Relaxed point defects in BiSbSeS2 (Pnma)

Each is one defect in a periodic cell, named by the atoms that it adds and removes. Nearby atoms may have rearranged, and its site needn't be the most stable one. Unless it was free, the lattice is the bulk crystal's, which may come from another functional.

Sb in place of one S atom (Bi12S23Sb13Se12, charge -1), loosely relaxed in r2SCAN+rVV10:
60
Lattice="0 0 11.3052 11.6843 0 0 0 11.9197 0" pbc="T T T"
Sb 1.741 3.001 0.459
Sb 1.706 6.971 0.464
Sb 1.743 10.943 0.46
Se 7.308 2.978 0.61
Se 7.314 10.859 0.614
Se 7.326 6.914 0.654
S 11.131 2.974 1.403
S 11.1 6.955 1.4
S 11.133 10.951 1.401
Bi 5.917 0.967 1.993
Bi 5.909 4.95 1.957
Bi 5.915 8.908 1.955
S 2.407 1.001 2.089
S 2.33 4.978 2.125
S 2.329 8.945 2.125
Sb 8.484 0.979 3.347
S 8.155 4.991 3.556
S 8.164 8.877 3.556
Bi 0.156 1.021 3.671
Bi 0.084 4.987 3.695
Bi 0.081 8.971 3.69
S 5.298 2.987 4.29
S 5.228 6.949 4.264
S 5.305 10.904 4.282
Se 1.532 3.053 4.997
Se 1.493 6.986 4.981
Se 1.534 10.909 4.997
Sb 7.619 2.999 5.192
Sb 7.498 6.922 5.216
Sb 7.626 10.851 5.18
Sb 4.193 1.014 6.099
Sb 4.105 4.98 6.136
Sb 4.11 8.96 6.131
Se 10.232 0.969 6.336
Se 10.168 4.942 6.339
Se 10.164 8.919 6.342
S 6.443 0.991 7.088
S 6.342 5.052 7.148
S 6.346 8.855 7.141
Bi 11.614 2.969 7.637
Bi 11.594 6.933 7.621
Bi 11.62 10.893 7.624
S 3.488 2.973 7.732
S 3.493 10.947 7.735
S 3.394 6.965 7.776
S 9.361 2.977 9.199
S 9.332 6.948 9.199
S 9.362 10.922 9.203
Bi 5.727 3.001 9.325
Bi 5.653 6.965 9.298
Bi 5.723 10.934 9.315
S 0.596 0.996 9.925
S 0.583 4.971 9.919
S 0.587 8.933 9.924
Se 4.305 1.016 10.571
Se 4.27 4.964 10.661
Se 4.272 8.988 10.663
Sb 9.974 4.95 10.846
Sb 9.975 8.915 10.84
Sb 9.992 0.971 10.857

Sb in place of one Se atom (Bi12S24Sb13Se11, charge -1), relaxed in r2SCAN+rVV10:
60
Lattice="0 0 11.3052 11.6843 0 0 0 11.9197 0" pbc="T T T"
Sb 1.732 3.005 0.42
Sb 1.72 6.972 0.44
Sb 1.722 10.944 0.444
Sb 7.568 2.954 0.667
Se 7.369 6.934 0.675
Se 7.371 10.88 0.665
S 11.113 2.981 1.34
S 11.108 6.964 1.362
S 11.11 10.925 1.364
Bi 5.878 0.939 1.915
Bi 5.88 4.975 1.937
Bi 5.973 8.919 1.991
S 2.324 0.993 2.089
S 2.323 4.976 2.086
S 2.346 8.946 2.1
S 8.12 0.942 3.593
S 8.11 4.992 3.604
S 8.171 8.936 3.595
Bi 0.08 1.008 3.652
Bi 0.078 5.001 3.66
Bi 0.107 8.965 3.668
S 5.226 2.978 4.29
S 5.242 7.028 4.362
S 5.243 10.857 4.361
Se 1.5 3.009 4.906
Se 1.522 6.974 4.958
Se 1.521 10.962 4.958
Sb 7.502 2.945 5.212
Sb 7.534 10.907 5.238
Sb 7.528 6.912 5.255
Sb 4.155 8.96 6.107
Sb 4.104 1.05 6.166
Sb 4.099 4.953 6.158
Se 10.212 0.979 6.308
Se 10.207 4.926 6.302
Se 10.191 8.909 6.298
S 6.409 1.006 7.079
S 6.407 4.96 7.069
S 6.39 8.943 7.17
Bi 0.002 2.954 7.589
Bi 11.599 6.928 7.602
Bi 11.599 10.901 7.602
S 3.394 2.998 7.74
S 3.483 6.924 7.786
S 3.483 10.979 7.789
S 9.421 2.973 9.14
S 9.349 6.945 9.163
S 9.352 10.917 9.162
Bi 5.712 6.96 9.332
Bi 5.712 10.939 9.328
Bi 5.832 2.997 9.431
S 0.636 0.985 9.866
S 0.633 4.96 9.874
S 0.585 8.933 9.882
Se 4.305 1.044 10.648
Se 4.298 4.97 10.653
Se 4.314 8.961 10.658
Sb 10.016 0.984 10.805
Sb 10.01 4.919 10.812
Sb 9.977 8.91 10.804
